Relaxed structures: amorphous Ge5Te52S43

A learned potential made each cell by melting and quenching, and DFT then relaxed it at 0 K.

A cell of the glass, with its volume free (5 Ge, 43 S and 52 Te atoms), relaxed in r2SCAN+rVV10:
100
Lattice="14.6441 0 0 0 14.6441 0 0 0 14.6441" pbc="T T T"
Te 6.283 6.545 0.132
Te 10.526 13.436 0.246
Te 6.454 3.423 0.273
S 14.084 11.941 0.471
Te 6.427 9.45 0.616
Te 2.855 14.112 0.738
Te 6.27 13.466 0.762
Te 8.484 0.585 0.916
S 4.104 3.391 0.957
Te 0.05 14.197 1.063
Te 10.825 2.956 1.699
Te 8.514 6.994 1.825
Te 10.033 11.214 1.827
S 13.545 8.856 1.976
S 2.283 6.925 2.327
Ge 14.591 10.796 2.308
S 2.176 10.485 2.383
S 1.257 3.356 2.781
Te 3.568 0.725 3.077
Te 9.051 4.649 3.097
Te 6.564 12.176 3.162
Ge 1.229 5.436 3.643
Te 5.821 7.98 3.618
S 13.655 5.782 3.68
Ge 2.268 8.696 3.721
S 10.895 1.942 3.917
Ge 13.564 7.975 4.026
Te 12.589 13.596 3.97
S 5.578 4.184 4.133
Te 14.278 2.368 4.3
S 14.123 11.757 4.286
Te 10.103 12.47 4.317
Te 8.465 1.294 4.675
Te 4.399 13.246 4.658
S 11.561 8.079 5.003
S 4.039 8.953 5.045
S 0.643 8.643 5.279
Te 7.872 8.952 5.302
S 6.919 4.991 5.449
Te 3.699 3.501 5.512
S 2.261 5.482 5.636
Te 5.781 0.651 6.15
Te 6.977 11.287 6.433
Te 11.546 4.816 6.57
Te 11.393 9.926 6.63
Te 7.884 3.109 6.736
Te 0.809 2.194 6.815
Te 12.277 0.992 7.021
Te 2.247 14.444 7.065
Te 9.902 14.203 7.318
Te 0.561 12.32 7.364
S 13.501 5.86 7.56
Te 9.092 6.662 8.045
S 13.164 9.064 8.106
S 11.484 3.002 8.161
S 5.374 10.896 8.25
S 6.782 7.757 8.523
Te 5.308 5.238 8.783
S 12.767 7.24 8.898
Te 11.381 12.327 8.889
S 1.576 6.511 9.11
S 3.973 3.197 9.196
S 2.956 7.989 9.327
S 5.211 1.646 9.652
Te 7.468 13.692 9.726
S 1.73 9.563 9.907
S 8.526 1.46 9.956
S 6.356 11.026 9.999
Te 14.509 12.965 9.957
Te 1.355 2.783 10.245
Te 9.137 5.154 10.351
S 13.662 1.959 10.528
Te 2.534 13.346 10.696
Te 6.599 8.413 10.828
S 0.88 6.313 11.044
Te 9.957 7.765 11.193
Te 5.763 5.647 11.52
Ge 0.563 8.513 11.542
S 13.134 9.408 11.54
Te 10.723 12.628 11.619
Te 11.945 3.675 11.676
S 8.129 2.023 11.821
S 11.315 0.295 11.882
Te 5.664 2.383 12.046
S 7.289 13.657 12.131
Te 2.24 1.475 12.529
S 5.462 14.385 12.544
Te 13.754 0.568 12.611
S 2.102 12.174 12.788
S 7.369 10.243 13.119
S 3.285 8.627 13.178
Te 9.776 9.82 13.325
S 10.21 4.602 13.423
S 12.684 9.165 13.521
S 13.438 3.886 13.633
Te 4.018 10.937 13.626
S 1.299 8.621 13.678
S 13.567 5.896 13.785
Te 11.226 6.766 13.84
Te 2.598 4.054 13.871

A cell of the glass, with its volume free (5 Ge, 43 S and 52 Te atoms), relaxed in r2SCAN+rVV10:
100
Lattice="14.5276 0 0 0 14.5276 0 0 0 14.5276" pbc="T T T"
Te 8.054 2.528 0.31
Te 1.549 9.742 0.475
Te 3.469 14.101 0.494
Te 10.164 0.29 0.662
Te 1.939 1.962 0.709
S 5.756 2.823 0.964
S 4.031 10.101 0.979
Te 9.899 10.541 1.128
Te 12.549 13.268 1.363
Te 11.755 3.966 1.654
S 6.19 7.848 1.798
S 1.054 7.88 2.109
Te 5.472 0.365 2.353
Te 8.854 4.386 2.408
S 4.567 8.962 2.548
Te 13.919 1.344 2.658
Te 11.948 6.891 2.716
S 7.876 10.534 2.704
S 9.176 13.925 2.715
S 2.615 4.939 2.766
Te 1.224 12.065 2.761
S 0.594 4.828 3.117
S 7.647 8.545 3.062
S 12.01 9.298 3.439
S 5.303 12.833 3.75
S 8.029 2.611 3.888
S 5.407 5.323 3.985
S 11.823 1.519 4.129
S 0.37 3.097 4.179
Ge 1.162 8.697 4.159
S 2.48 10.559 4.165
Te 11.123 13.748 4.169
Te 1.606 14.42 4.439
Te 10.276 5.985 4.76
Te 3.202 5.203 5.209
S 6.87 5.777 5.227
Te 13.442 9.261 5.375
S 2.433 7.48 5.665
Te 4.036 13.532 5.68
Te 9.605 10.953 5.839
Te 5.433 1.572 5.877
Te 7.962 3.655 6.095
Te 12.588 4.858 6.1
Te 6.675 8.855 6.694
S 9.324 0.483 6.844
S 13.304 13.249 6.811
Te 13.463 1.074 6.989
Te 8.032 12.932 7.018
S 0.408 4.307 7.437
S 4.537 5.381 7.552
S 11.139 10.504 7.735
S 0.811 9.944 7.832
Te 3.271 10.547 7.856
S 11.371 4.109 8.018
S 6.03 10.723 8.049
Te 4.733 7.597 8.254
Te 4.963 1.95 8.547
S 7.925 5.414 8.478
Te 1.149 1.724 8.75
Te 10.164 6.215 8.673
Te 11.75 12.653 8.84
S 13.306 7.222 8.914
Te 9.152 1.519 9.22
Ge 0.215 5.521 9.255
Te 2.556 13.936 9.253
Ge 0.538 8.473 9.455
Te 8.936 9.072 9.52
Te 6.652 14.477 9.63
S 1.998 6.81 9.8
Te 12.199 1.13 10.04
S 0.643 12.708 10.117
S 3.588 10.455 10.265
S 3.162 3.744 10.939
S 14.033 4.35 11.041
Te 7.369 5.254 11.047
Te 6.842 7.985 10.969
Ge 1.687 11.137 11.288
S 0.19 9.478 11.407
Te 7.445 11.73 11.378
S 8.427 2.158 11.632
Te 10.984 9.631 11.64
Te 10.229 12.534 11.7
S 11.415 7.126 12.055
Te 10.293 3.557 12.166
Ge 1.374 3.866 12.197
S 11.677 1.58 12.449
Te 4.876 0.174 12.498
S 0.809 1.826 13.127
Te 4.671 3.372 13.115
Te 13.06 12.767 13.061
S 2.315 11.716 13.296
S 6.992 5.721 13.655
Te 13.106 7.091 13.742
Te 8.326 9.386 13.673
Te 6.808 13.131 13.693
Te 3.928 5.96 13.885
S 1.59 5.214 13.995
S 12.697 4.659 14.08
Te 12.626 10.191 14.117
Te 8.984 6.765 14.386

A cell of the glass, with its volume free (5 Ge, 43 S and 52 Te atoms), relaxed in r2SCAN+rVV10:
100
Lattice="14.6233 0 0 0 14.6233 0 0 0 14.6233" pbc="T T T"
S 8.299 5.283 0.013
S 1.157 12.661 0.981
S 12.797 0.498 1.093
Te 1.994 0.892 1.157
S 9.626 11.141 1.357
Te 5.579 1.413 1.66
S 2.321 3.208 1.731
Te 12.29 6.477 1.765
Te 6.252 8.058 1.917
Te 8.855 13.502 1.963
Te 5.691 5.281 2.104
Te 3.108 11.238 2.067
S 13.715 3.269 2.192
S 1.256 9.654 2.24
S 7.861 1.542 2.3
S 11.997 4.215 2.665
S 13.3 14.16 2.781
Te 2.299 7.568 2.943
Te 6.58 12.184 2.928
Te 8.307 8.329 3.744
Te 2.271 14.566 3.758
Te 0.835 3.431 3.899
S 4.037 5.305 3.854
Te 13.46 7.516 3.987
S 4.276 10.467 4.155
Te 8.352 5.172 4.315
Te 4.642 1.192 4.62
Te 11.421 14.412 4.564
Te 14.601 10.999 4.931
Te 8.08 2.379 5.046
S 11.932 2.258 5.208
Te 12.009 11.646 5.346
Te 11.232 8.084 5.614
Te 2.851 8.426 5.618
Te 6.983 12.919 5.605
S 13.748 2.689 5.883
Te 6.264 8.573 5.893
Te 10.616 5.428 6.016
Te 5.044 4.877 6.16
Te 4.037 12.292 6.243
Te 3.324 2.773 6.568
Te 0.255 0.148 6.668
S 10.236 14.421 6.973
Te 8.853 11.388 7.191
Te 1.974 6.271 7.297
Te 1.12 12.123 7.299
S 8.499 2.607 7.56
S 14.286 7.001 7.569
Te 8.433 8.668 7.662
Te 6.194 0.38 8.104
Te 4.566 9.868 8.089
S 11.453 13.512 8.302
S 4.134 13.817 8.325
S 12.992 10.25 8.628
Te 13.09 0.587 8.829
Te 6.833 3.793 8.781
S 0.818 2.536 9.249
Te 5.139 7.366 9.194
Te 10.621 5 9.281
S 8.366 5.732 9.297
Ge 14.16 8.429 9.293
S 11.192 9.899 9.529
Te 7.907 13.704 9.844
S 1.544 9.189 9.999
S 0.294 4.285 10.189
S 1.694 13.897 10.387
S 4.159 2.145 10.722
Ge 2.045 1.448 10.856
S 13.12 7.248 10.854
S 7.452 10.364 10.925
Te 8.877 1.403 11.012
Te 2.299 7.144 10.991
Te 14.185 13.483 11.393
S 11.505 10.589 11.474
S 4.255 12.247 11.541
Te 6.755 7.784 11.579
S 12.283 2.274 11.852
Ge 14.181 3.397 12.136
Te 10.92 4.302 12.055
S 10.099 7.374 12.284
Ge 5.81 10.85 12.294
S 5.804 5.539 12.445
Ge 12.029 8.548 12.354
S 1.169 1.998 12.819
S 7.649 4.72 12.781
S 4.981 8.818 12.84
Te 4.784 2.475 13.048
S 1.69 7.74 13.271
S 3.337 12.692 13.321
Te 0.684 11.724 13.426
Te 8.815 0.291 13.548
Te 5.981 0.03 13.635
S 13.943 4.979 13.683
Te 8.989 10.994 13.674
S 6.632 11.594 14.24
Te 1.613 5.538 14.252
Te 8.706 7.815 14.304
S 13.053 8.781 14.252
S 11.792 13.903 14.403
Te 12.572 11.382 14.514

A cell of the glass, with its volume free (5 Ge, 43 S and 52 Te atoms), relaxed in r2SCAN+rVV10:
100
Lattice="14.6906 0 0 0 14.6906 0 0 0 14.6906" pbc="T T T"
S 3.205 7.352 0.052
Te 13.338 9.826 0.15
Ge 7.061 3.059 0.192
Te 9.039 10.606 0.427
Te 4.813 0.297 0.681
Te 7.628 12.994 0.728
S 4.96 2.685 0.893
S 14.071 4.796 1.028
S 13.664 2.785 1.056
S 9.117 6.737 1.143
S 1.466 0.116 1.446
Ge 9.898 4.631 1.424
S 3.399 6.063 1.577
S 5.492 5.687 1.947
S 8.402 3.041 1.971
Te 13.95 13.942 2.108
S 1.774 1.966 2.152
S 0.151 10.1 2.207
S 10.114 7.848 2.54
Te 4.639 9.913 2.65
S 11.056 12.346 2.729
Te 0.772 7.888 2.8
Ge 13.138 5.23 3.034
S 11.109 4.351 3.276
Te 2.851 11.892 3.422
Te 7.778 13.28 3.468
S 10.125 13.972 3.523
S 5.21 4.576 3.6
S 13.261 7.354 3.691
Te 8.075 9.011 3.735
S 1.431 4.978 4.149
Te 4.967 0.642 4.234
Te 11.394 10.684 4.521
Te 2.22 1.55 4.594
S 14.293 4.041 4.573
S 1.134 14.239 4.725
Te 8.18 6.512 4.928
Te 13.962 11.397 5.132
Te 5.466 9.48 5.223
Te 5.499 6.171 5.495
Te 4.413 12.97 5.457
Te 8.814 3.208 5.639
S 2.186 5.649 5.902
Te 1.704 8.271 6.61
Te 10.652 4.859 6.853
S 13.422 13.052 6.865
Te 4.738 3.266 7.184
Te 12.276 8.296 7.305
Te 9.45 12.487 7.457
Te 7.277 1.936 7.575
Te 1.802 11.058 7.741
S 1.583 0.495 7.976
Te 12.597 2.565 8.02
Te 10.264 0.535 8.149
Te 9.835 8.783 8.283
Te 14.092 5.189 8.382
S 12.699 12.059 8.442
Te 3.297 7.306 8.788
Te 5.975 8.856 8.767
Te 3.43 1.619 9.126
Te 6.671 6.143 9.107
Te 5.434 14.309 9.067
Te 7.633 11.957 9.353
Te 14.452 1.022 9.499
Te 1.751 4.743 9.602
Te 9.516 6.16 9.558
Te 14.683 11.313 9.792
Te 13.734 8.323 9.901
Te 3.864 11.698 10.17
S 12.784 5.974 10.353
S 6.082 3.367 10.599
S 9.63 3.537 10.804
Te 10.266 0.446 10.955
S 11.982 9.407 11.22
S 11.111 12.876 11.247
Te 4.707 6.562 11.611
Te 2.625 9.512 11.56
S 4.558 4.055 11.735
S 9.01 7.3 11.751
Te 9.173 11.516 11.801
Te 2.01 0.043 11.923
Ge 7.869 3.416 12.036
S 13.036 2.542 12.11
S 6.758 9.724 12.323
S 0.219 3.363 12.406
Te 4.703 0.328 12.554
Te 5.519 11.978 12.55
Te 11.206 7.6 12.675
S 2.677 6.303 13.044
S 7.731 1.566 13.339
S 1.374 2.009 13.332
S 14.629 11.491 13.527
S 7.351 4.908 13.665
Te 2.305 11.12 13.794
S 10.824 4.432 14.099
S 14.063 7.828 14.098
Ge 12.077 2.602 14.162
S 7.176 9.253 14.259
Te 12.791 13.855 14.286
S 10.92 0.743 14.519

A cell of the glass, with its volume free (5 Ge, 43 S and 52 Te atoms), relaxed in r2SCAN+rVV10:
100
Lattice="14.7518 0 0 0 14.7518 0 0 0 14.7518" pbc="T T T"
S 11.494 12.794 0.068
Te 13.966 14.083 0.345
S 10.981 6.138 0.527
Te 3.768 3.337 0.574
S 1.433 0.59 0.66
Te 14.401 3.921 0.655
S 6.188 9.813 0.694
S 12.562 7.404 0.887
S 7.325 6.436 0.966
Te 4.281 0.618 1.338
S 6.704 1.193 1.383
Te 2.45 8.375 1.587
Te 1.434 10.932 1.717
S 12.997 2.308 1.788
Te 7.351 13.772 2.058
Ge 11.227 12.337 2.217
Te 6.382 8.155 2.467
Te 5.237 4.494 2.631
S 9.958 9.269 2.798
S 9.329 11.232 2.772
S 12.946 7.453 2.888
S 11.145 14.451 2.987
Te 9.252 3.28 3.066
S 12.916 11.25 3.19
Te 11.964 3.337 3.814
Ge 11.99 9.285 3.829
Te 3.168 11.796 3.857
S 1.552 4.82 3.972
Te 9.293 5.932 4.03
Te 0.275 0.642 4.229
Te 2.677 7.958 4.384
S 4.321 9.726 4.381
Te 3.566 3.444 4.511
S 5.558 0.884 4.744
S 7.132 6.369 4.76
Ge 11.47 14.225 5.172
S 6.221 2.846 5.547
Te 0.145 3.65 5.597
Te 0.786 11.275 5.597
S 2.092 14.706 5.635
S 12.351 8.641 5.847
S 10.757 12.232 5.891
S 13.569 14.308 5.875
S 8.415 0.149 6.006
S 10.28 0.974 6.325
S 5.176 14.585 6.33
Te 11.039 5.256 6.416
S 7.546 11.182 6.805
Ge 8.922 12.945 6.986
S 14.698 5.547 7.25
S 3.566 5.373 7.317
S 9.11 4.12 7.416
Te 2.592 1.48 7.517
S 6.013 2.629 7.469
Te 13.085 10.862 7.466
Te 2.859 8.093 7.667
Te 2.489 11.012 7.711
S 13.597 2.154 7.839
Te 9.171 9.709 7.837
Te 5.795 5.619 7.86
Te 5.579 8.463 7.864
Te 13.039 4.422 8.683
S 0.491 1.324 8.77
S 13.191 12.953 8.9
Te 14.678 9.302 9.13
S 9.113 13.376 9.16
Te 9.821 2.986 9.475
S 12.916 7.561 9.459
Te 5.573 12.885 9.452
Ge 9.83 11.337 9.851
Te 5.567 0.792 10.124
Te 3.478 3.61 10.447
S 5.537 4.762 10.353
S 11.225 8.145 10.418
Te 1.631 5.642 10.645
S 6.805 10.206 10.816
Te 3.322 12.067 10.805
Te 12.209 11.906 10.87
Te 9.308 4.976 11.399
Te 13.327 2.166 11.718
Te 6.031 8.079 11.669
S 8.61 10.678 11.682
Te 10.805 0.963 12.158
S 2.58 0.486 12.31
S 11.501 7.967 12.444
Te 5.15 0.441 12.847
Te 0.119 12.583 12.926
S 7.776 14.395 12.88
Te 7.824 3.458 13.126
Te 12.947 4.453 13.13
Te 4.556 12.152 13.304
Te 1.607 6.121 13.36
Te 11.438 10.252 13.597
S 1.716 1.697 13.676
Te 4.506 9.196 13.79
Te 14.24 10.119 13.894
Te 4.302 6.11 13.961
Te 9.052 7.307 14.274
Te 7.815 12.571 14.275
Te 9.982 2.32 14.424

A cell of the glass, with its volume free (5 Ge, 43 S and 52 Te atoms), relaxed in r2SCAN+rVV10:
100
Lattice="14.5933 0 0 0 14.5933 0 0 0 14.5933" pbc="T T T"
Te 6.589 8.385 0.305
S 8.99 12.032 0.369
Te 1.284 2.205 0.54
S 7.987 4.097 0.889
S 5.116 12.096 1.021
S 1.742 8.71 1.051
Te 0.415 6.642 1.28
S 10.776 11.969 1.309
S 1.046 12.17 1.345
Te 10.737 7.574 1.406
Ge 4.102 14.022 1.479
S 5.763 0.971 1.815
Te 10.84 1.108 1.772
Te 3.605 4.018 1.753
Te 13.74 3.438 1.882
Te 9.655 3.56 2.528
S 6.953 7.764 2.534
S 0.103 11.005 2.628
Te 6.333 5.367 2.929
Te 1.025 0.439 3.287
S 13.111 12.214 3.338
Te 1.888 5.476 3.41
Te 10.091 9.461 3.411
Te 5.755 11.517 3.436
Te 9.554 13.816 3.361
S 3.062 13.7 3.487
Te 4.89 2.277 3.606
S 4.122 9.783 3.924
Te 12.593 6.127 4.564
Te 11.955 1.978 4.813
S 4.829 6.042 4.796
S 0.044 7.403 5.047
Te 12.407 10.954 5.23
S 6.696 14.522 5.206
Te 10.215 7.424 5.343
Te 2.333 10.612 5.266
Te 9.145 0.941 5.505
Te 8.022 3.939 5.743
S 8.853 11.421 5.692
Te 0.803 1.652 5.844
S 7.518 8.221 6.027
Te 6.568 11.122 6.45
Te 6.415 6.258 6.633
S 13.911 12.372 6.633
S 6.114 13.573 6.86
Te 3.266 1.482 7.017
Te 12.098 3.512 7.124
Te 1.064 6.883 7.184
S 3.633 3.93 7.376
S 2.471 13.254 7.667
Te 10.047 10.597 7.833
Te 3.431 10.747 7.855
S 4.26 8.275 7.971
Te 8.573 3.354 8.379
S 10.608 12.896 8.354
Te 0.387 9.275 8.547
Ge 12.85 12.776 8.54
S 6.722 1.839 8.816
Te 11.373 1.477 8.865
Te 12.721 7.72 8.899
S 13.458 0.227 9.225
S 0.533 3.148 9.169
S 5.757 8.436 9.33
Ge 2.65 3.837 9.37
S 1.913 13.607 9.589
S 6.238 5.076 10.124
Te 13.656 4.803 10.242
S 2.546 5.898 10.222
S 9.34 7.992 10.202
S 13.461 11.374 10.176
S 7.73 13.562 10.209
S 5.709 13.661 10.216
Te 11.326 9.676 10.432
Te 7.858 11.138 10.421
Ge 5.764 2.907 10.525
Te 10.351 5.834 10.573
S 3.626 2.364 10.738
Te 2.739 11.998 11.147
Ge 4.547 6.023 11.21
S 4.995 8.229 11.255
Te 1.411 8.806 11.944
Te 8.946 2.429 11.987
Te 12.439 2.845 12.003
Te 11.142 13.559 12.057
S 6.582 2.187 12.473
S 6.771 11.178 12.598
Te 5.157 13.028 12.586
Te 9.085 5.086 13.093
Te 13.751 7.846 13.075
S 1.367 3.866 13.154
S 4.512 5.083 13.229
Te 13.418 14.484 13.29
Te 14.521 11.833 13.624
Te 9.031 14.152 13.722
S 2.514 5.416 13.756
Te 9.227 8.275 13.813
S 2.926 8.629 14.035
S 2.895 14.48 14.312
Te 11.92 4.211 14.366
Te 12.509 10.172 14.519
